Relaxed structures from a DFT study of an adatom of Sb on free-standing monolayer antimonene (buckled honeycomb)

They can include metastable forms and reference structures, such as a clean host or a free molecule. Learned potentials proposed many of the starting structures, and made any amorphous part.

A slab (Sb73, charge +1), relaxed in HSE06:
73
Lattice="24.4802 0 0 -12.2401 21.2005 0 0 0 18" pbc="T T F"
Sb 22.248 3.655 7.06
Sb 2.265 3.446 7.521
Sb -12.045 21.053 7.507
Sb 18.231 3.464 7.732
Sb -8.009 21.114 7.748
Sb 16.283 7.092 7.815
Sb -4.079 7.223 7.752
Sb 6.159 3.532 7.925
Sb -10.174 17.631 7.918
Sb 10.197 3.503 8.041
Sb 14.239 3.493 7.996
Sb 8.14 7.077 8.031
Sb 12.206 7.064 7.95
Sb 14.268 10.632 7.956
Sb -6.103 10.659 8.017
Sb 12.223 14.144 8.025
Sb 10.131 17.659 8.044
Sb 4.05 7.132 8.071
Sb 0.01 7.246 8.104
Sb 10.162 10.622 8.057
Sb -8.133 14.15 8.051
Sb -6.052 17.619 8.078
Sb 8.012 21.106 8.067
Sb -4.007 21.165 8.073
Sb 6.085 10.627 8.229
Sb -4.027 14.137 8.243
Sb 8.119 14.148 8.217
Sb 4.064 21.133 8.216
Sb 0.021 21.151 8.222
Sb -1.989 10.647 8.253
Sb -1.99 17.635 8.315
Sb 6.087 17.676 8.35
Sb 2.013 10.621 8.383
Sb 4.056 14.144 8.424
Sb 2.054 17.642 8.436
Sb 0.026 14.127 8.454
Sb 22.603 1.386 8.741
Sb -0.098 4.466 8.762
Sb 20.467 4.672 9.062
Sb 2.07 1.159 9.205
Sb 16.349 4.753 9.445
Sb 12.27 18.947 9.432
Sb 6.086 1.164 9.516
Sb 4.007 4.632 9.451
Sb 14.29 8.237 9.507
Sb 18.335 8.197 9.459
Sb -8.167 18.882 9.516
Sb 18.359 1.328 9.635
Sb 8.14 4.703 9.615
Sb 12.237 4.738 9.606
Sb 10.21 8.234 9.62
Sb 12.252 11.777 9.62
Sb 16.291 11.769 9.619
Sb 14.273 15.336 9.613
Sb 10.192 1.204 9.735
Sb -2.174 8.167 9.669
Sb 6.128 8.19 9.722
Sb -6.15 15.308 9.748
Sb 10.249 15.337 9.706
Sb 14.289 1.244 9.757
Sb -4.136 11.739 9.786
Sb 8.196 11.76 9.784
Sb -4.117 18.868 9.766
Sb 8.242 18.867 9.816
Sb 2.065 8.161 9.852
Sb -0.033 11.74 10.025
Sb 4.114 11.738 9.969
Sb -2.08 15.311 9.973
Sb 6.173 15.309 9.953
Sb -0.016 18.884 9.958
Sb 4.099 18.896 9.991
Sb 2.05 15.31 10.087
Sb -0.91 2.865 10.94

A slab (Sb73, charge +1, net moment 2 μB), relaxed in HSE06:
73
Lattice="24.4802 0 0 -12.2401 21.2005 0 0 0 18" pbc="T T F"
Sb 2.312 3.41 7.133
Sb 22.151 3.409 7.179
Sb -0.005 7.318 7.604
Sb 12.229 21.115 7.576
Sb 6.218 3.498 7.742
Sb -4.12 7.134 7.702
Sb 4.115 7.144 7.666
Sb 18.261 3.492 7.822
Sb -8.043 21.117 7.786
Sb 8.197 7.079 7.88
Sb 16.285 7.069 7.916
Sb -10.187 17.646 7.924
Sb 8.034 21.118 7.868
Sb 10.23 3.514 7.985
Sb 14.261 3.51 8.025
Sb 12.243 7.063 7.988
Sb -6.13 10.63 7.961
Sb 6.128 10.641 7.97
Sb 10.203 10.618 8.002
Sb 14.273 10.612 7.998
Sb -2.032 10.658 7.961
Sb 2.034 10.663 7.966
Sb -8.156 14.141 8.024
Sb 12.233 14.136 8.017
Sb -6.091 17.648 8.019
Sb 10.171 17.649 7.968
Sb -4.024 21.165 7.98
Sb -4.066 14.147 8.068
Sb 8.149 14.148 8.073
Sb 0.006 14.15 8.125
Sb 4.073 14.153 8.118
Sb -2.021 17.655 8.12
Sb 6.091 17.652 8.107
Sb 0.009 21.178 8.098
Sb 4.033 21.164 8.063
Sb 2.038 17.656 8.164
Sb 0.003 4.565 8.322
Sb 1.993 1.315 9.043
Sb 22.5 1.318 9.087
Sb 3.981 4.669 9.085
Sb 20.503 4.674 9.145
Sb 6.11 1.211 9.446
Sb -2.059 8.175 9.381
Sb 2.064 8.169 9.368
Sb 6.09 8.195 9.445
Sb 12.249 18.943 9.439
Sb 18.372 1.214 9.538
Sb 8.12 4.721 9.483
Sb 16.35 4.727 9.544
Sb 18.389 8.206 9.471
Sb -8.178 18.875 9.535
Sb 10.183 1.192 9.643
Sb 12.23 4.724 9.622
Sb 10.181 8.237 9.575
Sb 14.291 8.242 9.588
Sb -4.09 11.747 9.614
Sb 4.087 11.735 9.637
Sb 8.162 11.758 9.636
Sb 12.242 11.779 9.626
Sb 16.319 11.769 9.614
Sb 10.219 15.336 9.643
Sb 14.272 15.34 9.608
Sb 8.188 18.874 9.614
Sb 14.279 1.193 9.691
Sb -0.002 11.736 9.652
Sb -6.131 15.31 9.658
Sb -2.054 15.299 9.731
Sb 6.131 15.301 9.728
Sb -4.099 18.861 9.662
Sb 4.09 18.858 9.743
Sb 2.042 15.294 9.767
Sb -0.01 18.852 9.753
Sb 0.028 3.418 10.867

A slab (Sb73, net moment 1 μB), relaxed in HSE06:
73
Lattice="24.4802 0 0 -12.2401 21.2005 0 0 0 18" pbc="T T F"
Sb 8.192 14.135 6.841
Sb 6.142 17.685 6.848
Sb 16.341 0.034 6.88
Sb 10.246 10.615 6.934
Sb 4.023 14.088 6.884
Sb 1.975 17.643 6.888
Sb 12.206 0.004 6.959
Sb 14.323 3.565 6.972
Sb 12.282 7.087 6.994
Sb 6.097 10.564 6.951
Sb 10.165 3.539 7.107
Sb 8.143 7.032 7.103
Sb 14.35 10.645 7.149
Sb 16.4 7.096 7.181
Sb -0.075 14.087 7.183
Sb 12.332 14.213 7.196
Sb 10.273 17.706 7.231
Sb 20.465 0.054 7.264
Sb 18.475 3.574 7.261
Sb 1.965 10.501 7.277
Sb -2.158 17.652 7.254
Sb 4.049 7.032 7.423
Sb -6.083 10.613 7.377
Sb -4.128 14.156 7.445
Sb -4.123 21.197 7.398
Sb -4.003 7.043 7.536
Sb -2.041 10.539 7.472
Sb -8.138 14.208 7.479
Sb 6.051 3.498 7.678
Sb 0.022 6.889 7.824
Sb -6.264 17.778 7.775
Sb -1.912 3.499 7.935
Sb -10.168 17.802 7.88
Sb 3.994 0.126 8.441
Sb 6.11 15.297 8.409
Sb 4.063 18.836 8.426
Sb 0.061 0.037 8.457
Sb 14.297 1.161 8.507
Sb 2.102 3.402 8.463
Sb 8.159 11.805 8.474
Sb 12.287 4.728 8.597
Sb 10.237 8.285 8.58
Sb 4.13 11.81 8.601
Sb 10.1 15.247 8.643
Sb 2.084 15.337 8.564
Sb 0.047 18.87 8.598
Sb 18.253 1.118 8.694
Sb 10.325 1.198 8.728
Sb 16.287 4.692 8.712
Sb 14.266 8.243 8.687
Sb 6.204 8.347 8.732
Sb 12.207 11.766 8.66
Sb 8.05 18.775 8.665
Sb 8.298 4.792 8.866
Sb 16.288 11.749 8.928
Sb 0.048 11.827 8.921
Sb -1.98 15.332 8.904
Sb 18.313 8.241 8.962
Sb -4.084 11.782 9.038
Sb 2.138 8.317 9.109
Sb 14.219 15.22 9.095
Sb -3.975 18.892 9.074
Sb 20.289 4.705 9.162
Sb -2.055 8.275 9.22
Sb -6.109 15.286 9.171
Sb 22.066 1.088 9.39
Sb 6.459 1.22 9.366
Sb 4.291 4.981 9.384
Sb 11.981 18.556 9.355
Sb -0.071 4.76 9.748
Sb -8.157 18.753 9.701
Sb 3.089 1.773 10.595
Sb 0.707 0.387 11.159

A slab (Sb73, charge -1), relaxed in r2SCAN+rVV10:
73
Lattice="24.4254 0 0 -12.2127 21.153 0 0 0 18" pbc="T T F"
Sb 12.163 0.004 6.807
Sb 16.308 0.041 6.777
Sb 6.109 10.566 6.833
Sb 4.024 14.057 6.772
Sb 8.208 14.125 6.826
Sb 1.973 17.599 6.756
Sb 6.162 17.649 6.792
Sb 14.303 3.564 6.881
Sb 12.271 7.088 6.946
Sb 10.242 10.611 6.923
Sb 10.145 3.534 6.97
Sb 8.135 7.026 6.983
Sb -0.092 14.041 7.095
Sb 20.396 0.044 7.213
Sb 18.447 3.563 7.229
Sb 4.053 7.035 7.248
Sb 16.371 7.087 7.184
Sb 1.945 10.46 7.165
Sb 14.321 10.635 7.209
Sb -2.182 17.599 7.153
Sb 12.307 14.19 7.286
Sb 10.28 17.674 7.29
Sb -4.142 21.146 7.273
Sb -6.079 10.585 7.427
Sb -4.141 14.111 7.445
Sb 6.026 3.48 7.529
Sb -3.988 7.016 7.534
Sb -2.045 10.487 7.454
Sb -8.133 14.174 7.561
Sb 0.012 6.816 7.758
Sb -6.288 17.733 7.769
Sb -1.911 3.434 7.903
Sb -10.18 17.756 7.962
Sb 2.121 3.431 8.239
Sb 3.971 0.086 8.317
Sb 4.04 18.795 8.325
Sb 14.237 1.141 8.39
Sb 8.122 11.781 8.435
Sb 2.078 15.303 8.45
Sb 6.076 15.258 8.353
Sb 12.25 4.698 8.506
Sb 10.199 8.251 8.527
Sb 4.117 11.775 8.484
Sb 0.041 18.83 8.461
Sb 0.076 0.066 8.592
Sb 18.188 1.095 8.639
Sb 10.288 1.188 8.59
Sb 6.184 8.339 8.598
Sb 16.242 4.657 8.675
Sb 8.267 4.77 8.731
Sb 14.226 8.203 8.701
Sb 12.161 11.727 8.721
Sb 10.053 15.225 8.701
Sb 8.018 18.748 8.658
Sb -1.962 15.308 8.842
Sb 0.068 11.794 8.852
Sb 18.283 8.198 8.992
Sb 2.149 8.267 8.984
Sb 16.257 11.713 9.011
Sb -3.965 18.871 8.99
Sb -4.051 11.75 9.06
Sb 6.412 1.218 9.249
Sb 20.262 4.669 9.151
Sb 4.278 4.99 9.222
Sb -2.016 8.225 9.21
Sb 14.184 15.188 9.203
Sb -6.074 15.265 9.212
Sb 21.991 1.061 9.4
Sb 11.942 18.549 9.466
Sb -0.015 4.638 9.695
Sb -8.14 18.753 9.725
Sb 3.059 1.814 10.421
Sb 0.639 0.731 11.244

A slab (Sb73, charge -1, net moment 2 μB), relaxed in r2SCAN+rVV10:
73
Lattice="24.4254 0 0 -12.2127 21.153 0 0 0 18" pbc="T T F"
Sb -2.035 10.553 6.951
Sb 2.059 10.566 6.98
Sb 18.3 10.561 7.002
Sb -4.088 14.114 6.962
Sb 0.024 14.118 6.962
Sb -2.029 17.653 7.012
Sb 8.135 0.009 7.116
Sb 12.235 0.01 7.137
Sb 10.186 3.526 7.137
Sb 0.011 6.991 7.065
Sb 4.079 7.031 7.085
Sb 8.153 7.046 7.115
Sb 12.215 7.043 7.136
Sb 16.284 7.027 7.125
Sb 20.345 6.991 7.085
Sb 6.128 10.584 7.093
Sb 14.235 10.58 7.113
Sb 4.127 14.125 7.084
Sb 16.233 14.121 7.085
Sb -6.146 17.664 7.086
Sb 2.083 17.666 7.107
Sb 4.035 0.002 7.229
Sb -2.036 3.537 7.183
Sb 2.022 3.484 7.22
Sb 6.1 3.514 7.152
Sb 14.267 3.513 7.194
Sb 10.183 10.59 7.159
Sb 8.168 14.136 7.234
Sb 12.192 14.134 7.235
Sb -10.161 17.619 7.182
Sb 6.093 17.621 7.201
Sb 16.326 0.003 7.269
Sb 18.335 3.485 7.258
Sb 10.178 17.657 7.399
Sb 8.166 21.136 7.408
Sb 12.187 21.134 7.391
Sb -2.028 8.239 8.624
Sb 2.032 8.257 8.648
Sb -4.059 11.753 8.565
Sb -0.003 11.751 8.556
Sb -6.092 15.269 8.637
Sb -2.033 15.266 8.573
Sb 2.026 15.264 8.644
Sb 10.177 1.164 8.739
Sb 8.146 4.704 8.744
Sb 6.098 8.23 8.703
Sb 10.177 8.221 8.746
Sb 14.26 8.233 8.734
Sb 18.334 8.259 8.679
Sb 4.041 11.737 8.658
Sb 16.32 11.742 8.675
Sb -4.046 18.778 8.68
Sb -0.024 18.775 8.695
Sb 6.127 1.169 8.778
Sb 14.23 1.166 8.817
Sb -0.016 4.721 8.783
Sb 4.077 4.723 8.762
Sb 12.208 4.704 8.768
Sb 16.286 4.723 8.808
Sb 20.386 4.721 8.804
Sb 8.127 11.734 8.773
Sb 12.231 11.737 8.781
Sb 6.081 15.281 8.802
Sb 14.28 15.287 8.796
Sb -8.135 18.773 8.795
Sb 4.069 18.768 8.824
Sb 2.059 1.188 8.912
Sb 18.307 1.186 8.948
Sb 10.18 15.251 8.923
Sb 22.397 1.141 9.065
Sb 8.176 18.816 9.074
Sb 12.189 18.818 9.062
Sb 10.188 19.978 11.049

A slab (Sb73, charge -1), relaxed in HSE06:
73
Lattice="24.4802 0 0 -12.2401 21.2005 0 0 0 18" pbc="T T F"
Sb 16.323 0.032 6.797
Sb 4.042 14.088 6.823
Sb 1.98 17.634 6.799
Sb -0.068 21.198 6.85
Sb 14.33 3.569 6.912
Sb 6.143 10.614 6.876
Sb 8.242 14.173 6.927
Sb 6.183 17.671 6.858
Sb 10.173 3.538 7.003
Sb 8.163 7.045 7.01
Sb 12.3 7.105 6.997
Sb 10.273 10.64 7.002
Sb -0.088 14.068 7.122
Sb 20.412 0.009 7.215
Sb 18.484 3.568 7.224
Sb 4.074 7.081 7.226
Sb 16.404 7.104 7.216
Sb 1.957 10.482 7.18
Sb -2.182 17.633 7.191
Sb 14.351 10.66 7.284
Sb -4.165 21.186 7.313
Sb 12.33 14.22 7.396
Sb 10.331 17.731 7.423
Sb 6.044 3.486 7.525
Sb -3.996 7.04 7.534
Sb -2.043 10.493 7.477
Sb -6.094 10.607 7.469
Sb -4.147 14.126 7.48
Sb -8.16 14.198 7.639
Sb 0.016 6.805 7.757
Sb -6.29 17.749 7.813
Sb -1.912 3.439 7.853
Sb -10.201 17.781 8.057
Sb 2.165 3.433 8.197
Sb 3.947 0.055 8.376
Sb 14.26 1.14 8.407
Sb 6.079 15.287 8.418
Sb 4.049 18.84 8.351
Sb 12.279 4.703 8.533
Sb 4.122 11.792 8.509
Sb 8.147 11.809 8.5
Sb 2.078 15.331 8.477
Sb 0.04 18.867 8.491
Sb 0.057 0.094 8.633
Sb 18.219 1.1 8.629
Sb 10.292 1.191 8.618
Sb 10.219 8.258 8.568
Sb 6.197 8.36 8.601
Sb 16.289 4.66 8.68
Sb 8.277 4.775 8.737
Sb 14.265 8.211 8.743
Sb 8.022 18.8 8.718
Sb 12.193 11.741 8.801
Sb 10.083 15.267 8.808
Sb 0.073 11.809 8.858
Sb -1.964 15.33 8.86
Sb 18.334 8.205 9.005
Sb 2.15 8.265 8.966
Sb -3.971 18.906 9.016
Sb 20.326 4.674 9.116
Sb 16.305 11.728 9.065
Sb -4.046 11.759 9.079
Sb 4.29 5.022 9.178
Sb -2.005 8.213 9.206
Sb -6.071 15.284 9.248
Sb 6.391 1.23 9.258
Sb 14.224 15.213 9.291
Sb 22.004 1.088 9.354
Sb 12 18.627 9.569
Sb 0.002 4.541 9.679
Sb -8.12 18.767 9.771
Sb 3.06 1.86 10.409
Sb 0.502 1.074 11.203

A slab (Sb73, charge -2, net moment 1 μB), relaxed in r2SCAN+rVV10:
73
Lattice="24.4254 0 0 -12.2127 21.153 0 0 0 18" pbc="T T F"
Sb -2.037 10.543 6.817
Sb -4.109 14.122 6.795
Sb 0.037 14.123 6.792
Sb 18.277 10.548 6.901
Sb 2.076 10.551 6.889
Sb -2.033 17.676 6.888
Sb 0.004 6.964 7.019
Sb 20.346 6.963 7.028
Sb 4.175 14.133 6.969
Sb 16.178 14.129 6.975
Sb 6.17 17.644 7.019
Sb 14.192 17.641 7.008
Sb -6.182 17.694 6.956
Sb 2.113 17.696 6.958
Sb 8.127 0.019 7.081
Sb 12.228 0.021 7.087
Sb 4.085 7.012 7.086
Sb 16.267 7.012 7.104
Sb 6.137 10.576 7.076
Sb 14.218 10.575 7.088
Sb 4.005 0.028 7.213
Sb 16.347 0.028 7.224
Sb 6.102 3.509 7.19
Sb 10.179 3.531 7.183
Sb 14.254 3.508 7.206
Sb 8.155 7.039 7.173
Sb 12.201 7.037 7.182
Sb 10.179 10.585 7.19
Sb 8.201 14.158 7.233
Sb 12.152 14.16 7.234
Sb 2 3.455 7.252
Sb 18.351 3.458 7.264
Sb 22.389 3.469 7.255
Sb 8.154 20.993 7.557
Sb 12.198 20.989 7.555
Sb 10.175 17.733 7.661
Sb -4.061 11.771 8.411
Sb -0.008 11.77 8.406
Sb -2.035 15.258 8.395
Sb -2.035 8.261 8.533
Sb -6.111 15.281 8.473
Sb 2.039 15.279 8.47
Sb 2.012 8.264 8.588
Sb 18.343 8.264 8.603
Sb 4.025 11.759 8.577
Sb 16.33 11.759 8.589
Sb -4.061 18.748 8.576
Sb -0.008 18.748 8.578
Sb 10.175 1.13 8.725
Sb 6.079 8.243 8.714
Sb 14.271 8.244 8.73
Sb 6.081 15.365 8.691
Sb 14.272 15.369 8.691
Sb -8.215 18.732 8.66
Sb 4.144 18.73 8.668
Sb 6.123 1.135 8.772
Sb 14.23 1.133 8.785
Sb -0.022 4.736 8.795
Sb 4.06 4.713 8.776
Sb 8.136 4.695 8.797
Sb 12.214 4.693 8.807
Sb 16.295 4.713 8.794
Sb 20.38 4.734 8.803
Sb 10.175 8.23 8.796
Sb 8.109 11.753 8.768
Sb 12.243 11.757 8.773
Sb 2.068 1.173 8.965
Sb 18.285 1.173 8.973
Sb 10.175 15.219 8.994
Sb 22.391 1.103 9.17
Sb 8.169 18.83 9.408
Sb 12.183 18.828 9.41
Sb 10.183 20.114 11.208

A slab (Sb73, charge -2, net moment 1 μB), relaxed in r2SCAN+rVV10:
73
Lattice="24.4254 0 0 -12.2127 21.153 0 0 0 18" pbc="T T F"
Sb -0.004 14.058 6.795
Sb -2.066 17.645 6.823
Sb 2.07 17.651 6.795
Sb 12.208 0.05 6.904
Sb -4.117 14.079 6.901
Sb 4.112 14.077 6.887
Sb 8.069 0.049 7.033
Sb 20.393 0.043 7.014
Sb 16.359 0.078 6.98
Sb -0.018 6.993 7.018
Sb -2.064 10.47 6.978
Sb 2.055 10.476 6.961
Sb -6.186 17.665 7.031
Sb 6.202 17.66 6.959
Sb 10.15 3.557 7.104
Sb 14.262 3.551 7.089
Sb 6.115 10.553 7.088
Sb 18.303 10.55 7.085
Sb 8.165 14.104 7.084
Sb 16.242 14.108 7.098
Sb 18.398 3.547 7.238
Sb 4.063 6.982 7.224
Sb 16.291 7.045 7.191
Sb 20.374 6.97 7.237
Sb 8.123 7.054 7.204
Sb 12.206 7.067 7.179
Sb 10.181 10.573 7.182
Sb 14.231 10.571 7.175
Sb 12.2 14.116 7.196
Sb 10.232 17.668 7.218
Sb 4.025 0.026 7.255
Sb 6.03 3.531 7.264
Sb 14.205 17.692 7.259
Sb 24.286 0.09 7.55
Sb 1.888 3.598 7.55
Sb -1.947 3.473 7.659
Sb -2.016 15.275 8.412
Sb 2.017 15.286 8.395
Sb 0.011 18.785 8.413
Sb 0 11.747 8.475
Sb -4.042 18.785 8.541
Sb 4.074 18.803 8.475
Sb 10.198 1.135 8.606
Sb 14.231 1.131 8.592
Sb -4.042 11.787 8.588
Sb 4.027 11.788 8.579
Sb -6.063 15.277 8.602
Sb 6.053 15.295 8.577
Sb 18.385 1.108 8.697
Sb 12.215 4.671 8.728
Sb -1.947 8.202 8.696
Sb 1.936 8.2 8.669
Sb 8.103 11.774 8.726
Sb 16.309 11.764 8.723
Sb 8.116 18.9 8.665
Sb 6.122 1.138 8.805
Sb 8.146 4.685 8.793
Sb 16.271 4.672 8.775
Sb 10.17 8.227 8.804
Sb 14.251 8.224 8.795
Sb 6.079 8.262 8.784
Sb 18.337 8.251 8.773
Sb 12.209 11.758 8.799
Sb 10.132 15.282 8.777
Sb 14.263 15.281 8.785
Sb -8.103 18.806 8.803
Sb 4.082 4.729 8.972
Sb 20.304 4.729 8.997
Sb 12.192 18.776 8.968
Sb 1.971 1.211 9.16
Sb 22.427 1.186 9.407
Sb 0.009 4.664 9.404
Sb 0.122 2.279 11.205

A slab (Sb73, charge -2, net moment 1 μB), relaxed in r2SCAN+rVV10:
73
Lattice="24.4254 0 0 -12.2127 21.153 0 0 0 18" pbc="T T F"
Sb 4.026 14.057 6.686
Sb 1.98 17.644 6.726
Sb 16.288 0.032 6.808
Sb 6.131 10.565 6.784
Sb 8.215 14.129 6.81
Sb 6.17 17.664 6.816
Sb -0.035 21.145 6.802
Sb 10.144 3.521 6.894
Sb 14.309 3.548 6.871
Sb 8.136 7.053 6.916
Sb 12.268 7.092 6.9
Sb 10.224 10.608 6.883
Sb -0.098 14.034 7.003
Sb 1.935 10.46 7.088
Sb -2.184 17.61 7.132
Sb 18.456 3.553 7.24
Sb 4.049 7.042 7.194
Sb 16.384 7.088 7.179
Sb 14.327 10.644 7.153
Sb 20.396 0.046 7.292
Sb 12.31 14.202 7.251
Sb -4.161 21.146 7.253
Sb -6.057 10.568 7.429
Sb -4.148 14.095 7.423
Sb 10.297 17.707 7.374
Sb 6.017 3.465 7.464
Sb -2.069 10.457 7.452
Sb -8.138 14.175 7.527
Sb -3.986 7.029 7.568
Sb -0.004 6.798 7.773
Sb -6.304 17.74 7.797
Sb -1.911 3.411 7.951
Sb -10.19 17.8 8.034
Sb 2.13 3.414 8.263
Sb 6.057 15.238 8.314
Sb 4.028 18.786 8.34
Sb 3.938 0.067 8.381
Sb 14.219 1.143 8.408
Sb 12.23 4.698 8.45
Sb 4.087 11.793 8.409
Sb 8.121 11.778 8.41
Sb 2.072 15.272 8.365
Sb 6.186 8.34 8.542
Sb 10.19 8.251 8.478
Sb 0.045 18.824 8.451
Sb 10.255 1.216 8.557
Sb 8.263 4.749 8.644
Sb 0.054 0.063 8.699
Sb 18.177 1.116 8.679
Sb 16.238 4.658 8.664
Sb 14.218 8.215 8.652
Sb 12.18 11.739 8.67
Sb 10.059 15.211 8.698
Sb 8.002 18.739 8.716
Sb 0.098 11.821 8.782
Sb -1.948 15.295 8.782
Sb 2.151 8.279 8.925
Sb 18.276 8.2 9.009
Sb 16.23 11.725 8.975
Sb -3.96 18.875 8.974
Sb -4.047 11.747 9.061
Sb 6.429 1.255 9.228
Sb 20.254 4.647 9.172
Sb 4.299 5.004 9.168
Sb -2.011 8.225 9.234
Sb -6.078 15.249 9.191
Sb 14.182 15.165 9.179
Sb 21.946 1.082 9.488
Sb 11.946 18.54 9.573
Sb -0.002 4.622 9.727
Sb -8.129 18.741 9.786
Sb 3.079 1.838 10.467
Sb 0.614 0.861 11.314

A slab (Sb73, charge -2, net moment 3 μB), relaxed in r2SCAN+rVV10:
73
Lattice="24.4254 0 0 -12.2127 21.153 0 0 0 18" pbc="T T F"
Sb -0.001 14.104 6.916
Sb -2.035 17.626 6.915
Sb 2.032 17.626 6.916
Sb 8.1 0.044 7.042
Sb 12.21 0.033 6.997
Sb 16.321 0.044 7.04
Sb -2.055 10.521 7.04
Sb 2.053 10.521 7.044
Sb -4.102 14.086 6.997
Sb 4.099 14.085 7.001
Sb -6.166 17.64 7.042
Sb 6.162 17.639 7.044
Sb 10.161 3.539 7.128
Sb 14.259 3.539 7.126
Sb 12.211 7.048 7.104
Sb 6.11 10.558 7.132
Sb 10.173 10.578 7.107
Sb 14.249 10.579 7.104
Sb 18.312 10.559 7.126
Sb 8.159 14.107 7.132
Sb 16.263 14.108 7.129
Sb 4.056 0.008 7.172
Sb 20.367 0.007 7.169
Sb 6.063 3.56 7.238
Sb 18.359 3.56 7.232
Sb -0.001 7.036 7.169
Sb 4.079 6.998 7.239
Sb 8.1 7.028 7.166
Sb 16.322 7.028 7.16
Sb 20.344 6.998 7.233
Sb 12.211 14.149 7.166
Sb 10.226 17.646 7.24
Sb 14.196 17.646 7.239
Sb -0.002 0.037 7.445
Sb -2.004 3.506 7.442
Sb 2.002 3.507 7.444
Sb -2.009 15.293 8.54
Sb 2.005 15.294 8.541
Sb -0.002 18.77 8.54
Sb -0.002 11.755 8.579
Sb -4.069 18.801 8.578
Sb 4.066 18.802 8.579
Sb 10.188 1.141 8.663
Sb 14.234 1.141 8.661
Sb 12.211 4.701 8.728
Sb 10.195 8.236 8.724
Sb 14.229 8.236 8.72
Sb 12.212 11.73 8.724
Sb -4.049 11.779 8.662
Sb 4.045 11.78 8.666
Sb 8.141 11.751 8.733
Sb 16.282 11.751 8.728
Sb -6.072 15.284 8.663
Sb 6.068 15.284 8.667
Sb 6.112 1.126 8.762
Sb 18.31 1.127 8.758
Sb 8.146 4.702 8.799
Sb 16.277 4.703 8.794
Sb 6.109 8.23 8.801
Sb 18.313 8.229 8.794
Sb -1.999 8.257 8.759
Sb 1.994 8.257 8.762
Sb 10.175 15.272 8.802
Sb 14.248 15.272 8.8
Sb -8.097 18.821 8.763
Sb 8.093 18.822 8.762
Sb 4.109 4.724 8.946
Sb 20.313 4.724 8.94
Sb 12.211 18.757 8.946
Sb 2.016 1.185 9.101
Sb 22.404 1.185 9.099
Sb -0.002 4.682 9.099
Sb -0.001 2.352 11.085

A slab (Sb73, charge +1), relaxed in HSE06:
73
Lattice="24.4802 0 0 -12.2401 21.2005 0 0 0 18" pbc="T T F"
Sb 8.083 14.045 7.073
Sb 10.038 17.577 7.059
Sb 12.359 14.119 7.246
Sb 10.237 10.531 7.276
Sb 6.06 10.527 7.374
Sb 3.96 14.136 7.418
Sb 6 17.728 7.425
Sb 14.39 10.561 7.546
Sb 12.312 7.004 7.617
Sb 8.163 6.988 7.651
Sb 16.427 7.03 7.848
Sb 1.963 10.579 7.751
Sb -8.059 14.157 7.792
Sb -0.092 14.159 7.849
Sb -10.033 17.74 7.819
Sb 1.947 17.706 7.76
Sb 16.391 0.019 7.867
Sb 10.206 3.497 7.912
Sb 14.352 3.513 7.863
Sb 4.065 7.043 7.889
Sb -6.05 10.582 7.901
Sb 12.248 0.008 7.95
Sb 20.43 0.019 7.97
Sb -2.071 10.618 8.001
Sb -4.114 14.217 8.034
Sb -12.014 21.144 7.978
Sb 18.474 3.501 8.065
Sb -3.999 7.039 8.131
Sb -2.147 17.708 8.091
Sb 8.135 0.011 8.241
Sb 0.014 7.074 8.215
Sb 6.097 3.485 8.265
Sb -1.847 3.736 8.297
Sb -6.233 17.831 8.308
Sb 2.065 3.506 8.739
Sb 10.131 15.225 8.653
Sb 8.172 11.787 8.804
Sb 6.17 15.247 8.835
Sb 3.933 0.231 8.911
Sb 12.207 11.8 8.91
Sb 11.935 18.512 8.946
Sb 8.206 18.575 9.028
Sb 10.243 8.319 9.083
Sb 4.159 11.823 9.074
Sb 6.205 8.359 9.215
Sb 14.166 15.235 9.168
Sb 14.272 8.275 9.255
Sb 16.262 11.759 9.339
Sb 2.109 15.291 9.267
Sb 4.112 18.756 9.301
Sb 12.29 4.768 9.393
Sb 14.347 1.176 9.499
Sb 22.587 1.15 9.507
Sb 16.335 4.719 9.525
Sb 8.27 4.837 9.53
Sb 0.053 11.822 9.476
Sb 0.033 18.846 9.549
Sb 18.376 1.099 9.627
Sb 10.303 1.231 9.644
Sb 18.338 8.264 9.571
Sb 2.163 8.38 9.553
Sb -4.116 11.821 9.593
Sb -2.013 15.31 9.626
Sb -2.035 8.35 9.737
Sb -6.216 15.301 9.652
Sb 20.402 4.706 9.797
Sb 4.239 4.981 9.846
Sb -4.069 18.867 9.868
Sb -8.4 18.743 9.977
Sb 6.338 1.269 10.066
Sb -0.002 4.932 10.102
Sb 0.483 0.018 10.779
Sb 2.678 1.835 10.941
